Relaxed point defects in ScMnSi (Pnma)

Each is one defect in a periodic cell, named by the atoms that it adds and removes. Nearby atoms may have rearranged, and its site needn't be the most stable one. Unless it was free, the lattice is the bulk crystal's, which may come from another functional.

One Sc vacancy (Mn32Sc31Si32, net moment 0.8 μB), relaxed in r2SCAN:
95
Lattice="0.082 -7.7929 7.6803 0.1641 0 15.3606 -12.9293 0 30.5795" pbc="T T T"
Sc -0.122 -0.971 6.221
Sc -0.113 -4.858 6.308
Si -1.665 -0.972 8.639
Sc -3.006 -2.925 10.118
Mn -0.791 -4.909 11.04
Mn -0.812 -0.971 11.049
Si -1.403 -2.935 12.436
Si -1.434 -6.813 12.486
Sc -3.353 -4.874 12.884
Sc -3.333 -0.974 12.902
Sc -0.048 -4.871 13.996
Sc 0.013 -0.977 13.963
Si -4.686 -2.918 14.365
Mn -2.222 -6.805 14.911
Mn -2.211 -2.946 14.904
Mn -4.062 -4.869 15.789
Mn -4.063 -0.958 15.794
Si -1.605 -0.953 16.181
Si -1.581 -4.867 16.356
Sc -2.928 -6.824 17.814
Sc -2.939 -2.924 17.785
Si -4.877 -4.867 18.23
Si -4.851 -0.966 18.231
Mn -0.722 -4.863 18.73
Mn -7.329 -0.971 18.655
Mn -5.48 -2.916 19.649
Si -1.314 -6.81 20.134
Si -1.328 -2.916 20.107
Sc -3.26 -4.861 20.562
Sc -3.294 -0.977 20.585
Sc -6.576 -4.87 21.598
Sc -6.584 -0.973 21.607
Si -4.604 -6.814 22.035
Si -4.61 -2.928 22.047
Mn -2.13 -6.776 22.579
Mn -2.113 -2.948 22.587
Mn -3.946 -4.882 23.473
Mn -3.992 -0.973 23.478
Si -1.459 -4.893 24.036
Si -8.143 -0.969 23.952
Sc -6.161 -6.817 24.375
Sc -6.171 -2.922 24.388
Sc -9.489 -2.924 25.421
Sc -2.808 -6.823 25.476
Si -4.784 -4.88 25.903
Si -4.79 -0.976 25.929
Mn -7.258 -4.865 26.33
Mn -7.268 -0.972 26.337
Mn -5.406 -6.818 27.33
Mn -5.395 -2.93 27.33
Si -7.883 -6.814 27.74
Si -7.876 -2.922 27.744
Sc -9.821 -0.968 28.178
Sc -6.501 -4.864 29.285
Sc -6.485 -0.973 29.277
Si -4.54 -6.814 29.722
Si -11.171 -2.928 29.663
Mn -8.694 -6.814 30.191
Mn -8.678 -2.923 30.193
Mn -10.54 -4.875 31.075
Mn -10.557 -0.965 31.106
Si -8.065 -4.87 31.638
Si -8.055 -0.97 31.622
Sc -6.093 -6.817 32.069
Sc -6.092 -2.919 32.063
Sc -9.405 -6.818 33.112
Sc -9.413 -2.904 33.098
Si -11.35 -4.864 33.513
Si -11.371 -0.944 33.517
Mn -7.186 -4.87 34.017
Mn -11.944 -2.914 34.923
Mn -5.313 -6.815 35.013
Si -7.791 -6.817 35.431
Si -7.796 -2.918 35.424
Sc -9.761 -0.963 35.83
Sc -9.742 -4.871 35.853
Si -11.087 -2.915 37.327
Si -11.096 -6.81 37.357
Mn -8.598 -6.815 37.876
Mn -8.606 -2.916 37.872
Mn -10.454 -0.966 38.75
Mn -10.452 -4.866 38.754
Si -7.973 -4.868 39.31
Mn -12.662 -6.918 39.632
Sc -12.636 -2.899 39.675
Sc -9.337 -6.822 40.761
Si -11.277 -4.884 41.157
Si -11.267 -0.972 41.22
Mn -11.906 -6.8 42.586
Mn -11.86 -2.949 42.607
Sc -9.673 -4.869 43.514
Si -11.014 -6.814 44.995
Sc -12.557 -6.825 47.356
Sc -12.589 -2.847 47.402
Mn -11.774 -6.802 50.312

One Mn vacancy (Mn31Sc32Si32, net moment 3.7 μB), relaxed in r2SCAN:
95
Lattice="0.082 -7.7929 7.6803 0.1641 0 15.3606 -12.9293 0 30.5795" pbc="T T T"
Mn -0.911 -0.996 3.328
Sc -0.091 -0.897 6.22
Sc -0.124 -4.878 6.278
Si -1.675 -0.977 8.605
Mn -0.829 -4.849 11.008
Mn -0.819 -0.986 11.014
Si -1.44 -6.819 12.389
Si -1.416 -2.923 12.443
Sc -3.362 -0.972 12.851
Sc -0.009 -4.948 13.901
Sc -0.042 -0.967 13.958
Si -4.701 -2.922 14.323
Mn -2.207 -6.819 14.842
Mn -2.224 -2.924 14.872
Mn -4.085 -4.871 15.755
Mn -4.073 -0.978 15.755
Si -1.593 -4.868 16.285
Si -1.598 -0.979 16.296
Sc -2.941 -6.819 17.776
Sc -2.942 -2.929 17.777
Si -4.887 -4.873 18.205
Si -4.888 -0.977 18.203
Mn -7.362 -0.975 18.633
Mn -0.737 -4.859 18.695
Mn -5.496 -2.926 19.619
Si -1.331 -6.819 20.101
Si -1.334 -2.922 20.124
Sc -3.28 -4.873 20.531
Sc -3.281 -0.97 20.532
Sc -6.589 -4.872 21.572
Sc -6.59 -0.976 21.579
Si -4.62 -6.819 22.011
Si -4.619 -2.923 22.003
Mn -2.145 -6.819 22.559
Mn -2.142 -2.921 22.553
Mn -3.991 -4.867 23.435
Mn -4.003 -0.974 23.435
Si -8.15 -0.978 23.921
Si -1.516 -4.866 23.977
Sc -6.181 -6.819 24.351
Sc -6.181 -2.921 24.354
Sc -2.859 -6.819 25.451
Sc -2.86 -2.916 25.457
Si -4.806 -4.868 25.883
Si -4.805 -0.972 25.885
Mn -7.28 -4.87 26.313
Mn -7.28 -0.976 26.309
Mn -5.431 -6.819 27.293
Mn -5.414 -2.919 27.3
Si -7.906 -6.819 27.725
Si -7.885 -2.921 27.732
Sc -9.818 -4.859 28.169
Sc -3.199 -4.875 28.212
Sc -9.833 -0.966 28.152
Sc -6.508 -4.868 29.259
Sc -6.507 -0.973 29.253
Si -11.182 -2.925 29.607
Si -4.54 -6.819 29.689
Mn -8.665 -6.819 30.17
Mn -8.703 -2.917 30.176
Mn -10.53 -4.829 31.062
Mn -10.555 -0.983 31.066
Si -8.068 -4.867 31.601
Si -8.064 -0.975 31.604
Sc -6.106 -6.819 32.035
Sc -6.099 -2.924 32.035
Sc -9.417 -6.819 33.064
Sc -9.416 -2.911 33.081
Si -11.353 -4.864 33.509
Si -11.359 -0.972 33.531
Mn -7.198 -4.869 33.989
Mn -11.959 -2.918 34.911
Mn -5.328 -6.819 34.98
Si -7.804 -6.819 35.395
Si -7.803 -2.924 35.413
Sc -9.751 -4.879 35.832
Sc -9.736 -0.985 35.85
Si -11.101 -6.819 37.324
Si -11.1 -2.92 37.288
Mn -8.61 -6.819 37.847
Mn -8.621 -2.927 37.857
Mn -10.473 -4.862 38.746
Mn -10.448 -1.015 38.743
Si -7.982 -4.87 39.284
Sc -12.637 -2.921 39.643
Sc -12.654 -6.819 39.743
Sc -9.311 -6.819 40.746
Sc -9.333 -2.933 40.761
Si -11.277 -4.872 41.212
Si -11.271 -0.98 41.189
Mn -11.877 -2.927 42.591
Si -10.951 -6.819 45.141
Sc -12.555 -2.924 47.323
Sc -12.597 -6.819 47.351
Mn -11.786 -6.819 50.272

One Si vacancy (Mn32Sc32Si31, net moment 1.4 μB), relaxed in r2SCAN:
95
Lattice="0.082 -7.7929 7.6803 0.1641 0 15.3606 -12.9293 0 30.5795" pbc="T T T"
Mn -0.903 -0.953 3.34
Sc -0.12 -4.871 6.28
Sc -0.127 -0.948 6.276
Si -1.689 -0.977 8.626
Mn -0.764 -4.871 11.03
Mn -0.821 -0.995 11.021
Si -1.443 -6.812 12.446
Si -1.443 -2.929 12.446
Sc -3.367 -0.974 12.869
Sc -0.065 -4.871 14.001
Sc -0.045 -1 13.956
Si -4.711 -2.92 14.351
Mn -2.237 -6.816 14.893
Mn -2.237 -2.925 14.893
Mn -4.085 -4.871 15.776
Mn -4.085 -0.968 15.772
Si -1.612 -4.871 16.331
Si -1.607 -0.971 16.307
Sc -2.948 -6.824 17.794
Sc -2.948 -2.917 17.794
Si -4.894 -4.871 18.218
Si -4.895 -0.97 18.22
Mn -7.372 -0.965 18.638
Mn -0.736 -4.871 18.707
Mn -5.494 -2.922 19.631
Si -1.334 -6.826 20.113
Si -1.334 -2.915 20.113
Sc -3.281 -4.871 20.541
Sc -3.285 -0.974 20.55
Sc -6.596 -4.871 21.578
Sc -6.59 -0.974 21.582
Si -4.626 -6.815 22.018
Si -4.626 -2.926 22.018
Mn -2.141 -6.81 22.565
Mn -2.141 -2.931 22.565
Mn -3.996 -4.871 23.455
Mn -4.003 -0.981 23.452
Si -8.153 -0.974 23.93
Si -1.498 -4.871 24.006
Sc -6.191 -6.819 24.37
Sc -6.191 -2.922 24.37
Sc -9.451 -2.921 25.396
Sc -2.865 -6.818 25.469
Sc -2.865 -2.923 25.469
Si -4.818 -4.871 25.901
Si -4.813 -0.978 25.901
Mn -7.316 -4.871 26.325
Mn -7.29 -0.983 26.319
Mn -5.412 -6.819 27.316
Mn -5.412 -2.922 27.316
Si -7.879 -6.821 27.741
Si -7.879 -2.92 27.741
Sc -9.827 -0.993 28.137
Sc -9.793 -4.871 28.183
Sc -3.222 -4.871 28.238
Sc -6.509 -4.871 29.266
Sc -6.508 -0.974 29.262
Si -11.169 -2.939 29.629
Si -4.547 -6.821 29.712
Mn -8.695 -6.816 30.184
Mn -8.695 -2.925 30.184
Mn -10.549 -0.972 31.043
Mn -10.546 -4.871 31.075
Si -8.075 -4.871 31.618
Si -8.071 -0.974 31.61
Sc -6.11 -6.821 32.054
Sc -6.11 -2.92 32.054
Sc -9.421 -6.833 33.091
Sc -9.421 -2.908 33.091
Si -11.364 -4.871 33.514
Si -11.358 -0.912 33.504
Mn -7.203 -4.871 34.002
Mn -11.96 -2.888 34.897
Mn -5.33 -6.819 34.991
Si -7.803 -6.825 35.407
Si -7.803 -2.916 35.407
Sc -9.743 -4.871 35.807
Sc -9.745 -0.956 35.818
Si -11.094 -6.836 37.27
Si -11.094 -2.905 37.27
Mn -8.624 -6.828 37.849
Mn -8.624 -2.913 37.849
Mn -10.463 -4.871 38.677
Mn -10.467 -0.976 38.723
Si -7.996 -4.871 39.283
Sc -12.658 -6.834 39.607
Sc -12.658 -2.907 39.607
Sc -9.287 -6.82 40.757
Si -11.276 -1.036 41.184
Mn -11.869 -6.654 42.543
Mn -11.869 -3.087 42.543
Si -11.005 -6.802 44.99
Sc -12.572 -6.83 47.337
Sc -12.572 -2.911 47.337
Mn -11.795 -6.853 50.258
